Relaxed structures: Im-3m Mo(111) on R-3m Bi(0001)

1 cell of Mo(111) on 1 of Bi(0001), with [1-10] along [1-210]; the film is strained by +1.6% and +1.6% in the plane and −1.0% along its normal. The learned potential PET-MAD placed the film on the substrate, for up to three pairs of terminations. DFT then relaxed up to 6 Å on each side of the interface, with the rest of the substrate held and the rest of the film rigid, and the same atoms of each slab alone.

The interface (Bi6Mo13), relaxed in r2SCAN+rVV10:
19
Lattice="4.5237 0 0 -2.2618 3.9176 0 0 0 34.56" pbc="T T F"
Bi -0.006 2.616 6.552
Bi 4.516 0.007 8.152
Bi 2.259 1.305 10.699
Bi -0.045 2.635 12.399
Bi -2.225 3.893 14.536
Bi 2.231 1.32 16.452
Mo 4.497 0.012 17.701
Mo -0.024 2.622 18.508
Mo 2.233 1.319 19.452
Mo 4.486 0.018 20.272
Mo -0.043 2.633 21.165
Mo 2.216 1.329 22.054
Mo 4.466 0.03 22.94
Mo -0.056 2.64 23.891
Mo 2.207 1.334 24.779
Mo 4.469 0.027 25.659
Mo -0.055 2.637 26.645
Mo 2.208 1.334 27.34
Mo 4.471 0.023 28.061

The strained slab of Im-3m Mo(111) alone (Mo13), relaxed in r2SCAN+rVV10:
13
Lattice="4.5237 0 0 -2.2618 3.9176 0 0 0 24" pbc="T T F"
Mo -2.232 3.895 6.892
Mo 0.002 2.606 7.616
Mo 2.28 1.29 8.315
Mo 2.265 3.911 9.313
Mo -0.007 2.611 10.184
Mo 2.258 1.303 11.085
Mo 4.507 0.005 11.988
Mo -0.015 2.615 12.938
Mo 2.248 1.309 13.826
Mo 4.51 0.002 14.707
Mo -0.014 2.612 15.693
Mo 2.25 1.308 16.388
Mo 2.251 3.916 17.109
